Relaxed structures: P63/mmc LiNbO2(0001) on P63/mmc MoSe2(0001)

4 cells of LiNbO2(0001) on 3 of MoSe2(0001), with [2-1-10] along [1-100]; the film is strained by −1.0% and −1.0% in the plane and +0.4% along its normal. The learned potential PET-MAD placed the film on the substrate, for up to three pairs of terminations. DFT then relaxed up to 6 Å on each side of the interface, with the rest of the substrate held and the rest of the film rigid, and the same atoms of each slab alone.

The interface (16 Li, 12 Mo, 16 Nb, 32 O and 24 Se atoms), relaxed in r2SCAN+rVV10:
100
Lattice="0 5.733 0 -4.9649 -2.8665 0 0 0 60.48" pbc="T T F"
Se -4.96 0.955 7.531
Se -1.65 0.955 7.531
Se -3.305 3.822 7.531
Mo -4.962 -0.956 9.186
Mo -3.307 1.91 9.186
Mo -1.652 4.777 9.186
Se -4.963 0.954 10.835
Se -1.653 0.954 10.835
Se -3.308 3.821 10.835
Se -1.655 -0.956 14.119
Se -3.31 1.911 14.119
Se 0 1.911 14.119
Mo -3.31 -1.911 15.779
Mo -1.655 0.955 15.779
Mo 0 3.822 15.779
Se -1.655 -0.956 17.438
Se -3.31 1.911 17.438
Se 0 1.911 17.438
Se -3.31 -1.911 20.682
Se -1.655 0.955 20.682
Se 0 3.822 20.682
Mo -1.655 -0.956 22.342
Mo -3.31 1.911 22.342
Mo 0 1.911 22.342
Se -3.31 -1.911 24.001
Se -1.655 0.955 24.001
Se 0 3.822 24.001
Se -1.655 -0.95 27.212
Se -3.313 1.925 27.197
Se -0.007 1.92 27.219
Mo -4.95 0.98 28.87
Mo -1.681 0.966 28.868
Mo -3.307 3.816 28.872
Se -1.657 -0.95 30.525
Se -3.311 1.926 30.547
Se -0.008 1.916 30.506
Li -0.754 0.577 32.835
Li -0.741 3.448 32.832
O -4.894 2.013 33.847
O -4.895 -0.853 33.862
O -2.337 0.581 33.913
O -2.337 3.444 33.914
Nb -4.017 -2.287 35.156
Nb -1.552 -0.854 35.203
Nb -4.017 0.58 35.156
Nb -1.552 2.013 35.207
O -4.842 -0.854 36.502
O -2.382 0.579 36.521
O -4.843 2.013 36.5
O -2.382 3.446 36.521
Li -3.208 -0.854 37.773
Li -0.708 0.579 37.776
Li -3.208 2.014 37.773
Li -0.707 3.446 37.776
O -4.026 -2.287 39.056
O -1.544 -0.853 39.056
O -4.026 0.58 39.056
O -1.544 2.013 39.056
Nb -4.853 -0.854 40.386
Nb -2.371 0.579 40.386
Nb -4.853 2.012 40.386
Nb -2.371 3.445 40.386
O -4.026 -2.288 41.717
O -1.543 -0.855 41.717
O -4.026 0.579 41.717
O -1.543 2.012 41.717
Li -3.198 -0.854 42.989
Li -0.716 0.579 42.989
Li -3.198 2.012 42.989
Li -0.716 3.446 42.989
O -4.853 -0.853 44.261
O -2.371 0.58 44.261
O -4.853 2.013 44.261
O -2.371 3.447 44.261
Nb -4.025 -2.287 45.592
Nb -1.543 -0.854 45.592
Nb -4.025 0.58 45.592
Nb -1.543 2.013 45.592
O -4.854 -0.853 46.921
O -2.372 0.58 46.921
O -4.854 2.014 46.921
O -2.372 3.447 46.921
Li -3.2 -0.853 48.188
Li -0.703 0.582 48.194
Li -3.2 2.014 48.188
Li -0.703 3.449 48.194
O -1.526 -0.853 49.43
O -1.526 2.013 49.43
O -4.037 -2.286 49.462
O -4.037 0.58 49.462
Nb -2.356 0.578 50.749
Nb -2.356 3.444 50.749
Nb -4.862 -0.855 50.806
Nb -4.862 2.011 50.806
O -3.997 -2.288 52.138
O -1.559 -0.856 52.067
O -3.997 0.578 52.138
O -1.559 2.01 52.067
Li -3.15 -0.854 52.979
Li -3.15 2.013 52.979

The strained slab of P63/mmc LiNbO2(0001) alone (16 Li, 16 Nb and 32 O atoms), relaxed in r2SCAN+rVV10:
64
Lattice="0 5.733 0 -4.9649 -2.8665 0 0 0 33.6" pbc="T T F"
Li -0.75 0.582 6.754
Li -0.75 3.449 6.754
O -4.894 -0.851 7.633
O -4.894 2.015 7.633
O -2.347 0.582 7.705
O -2.347 3.449 7.705
Nb -4.019 -2.284 8.971
Nb -1.555 -0.851 9.019
Nb -4.019 0.582 8.971
Nb -1.555 2.015 9.019
O -4.843 -0.851 10.315
O -2.387 0.582 10.337
O -4.843 2.015 10.315
O -2.387 3.448 10.337
Li -3.209 -0.853 11.602
Li -0.71 0.581 11.605
Li -3.209 2.014 11.602
Li -0.71 3.448 11.605
O -4.028 -2.286 12.868
O -1.546 -0.853 12.868
O -4.028 0.581 12.868
O -1.546 2.014 12.868
Nb -4.855 -0.854 14.198
Nb -2.372 0.579 14.198
Nb -4.855 2.013 14.198
Nb -2.372 3.446 14.198
O -4.028 -2.287 15.529
O -1.545 -0.854 15.529
O -4.028 0.579 15.529
O -1.545 2.012 15.529
Li -3.2 -0.854 16.801
Li -0.718 0.58 16.801
Li -3.2 2.013 16.801
Li -0.718 3.446 16.801
O -4.855 -0.852 18.073
O -2.372 0.581 18.073
O -4.855 2.014 18.073
O -2.372 3.447 18.073
Nb -4.027 -2.286 19.404
Nb -1.545 -0.853 19.404
Nb -4.027 0.58 19.404
Nb -1.545 2.013 19.404
O -4.856 -0.852 20.734
O -2.373 0.581 20.734
O -4.856 2.014 20.734
O -2.373 3.447 20.734
Li -3.201 -0.852 22.001
Li -0.704 0.583 22.006
Li -3.201 2.015 22.001
Li -0.704 3.449 22.006
O -1.528 -0.853 23.242
O -1.528 2.014 23.242
O -4.039 -2.285 23.275
O -4.039 0.581 23.275
Nb -4.864 -0.855 24.619
Nb -2.358 0.578 24.562
Nb -4.864 2.012 24.619
Nb -2.358 3.445 24.562
O -1.561 -0.855 25.879
O -1.561 2.011 25.879
O -3.998 -2.288 25.95
O -3.998 0.579 25.95
Li -3.151 -0.853 26.791
Li -3.151 2.013 26.791
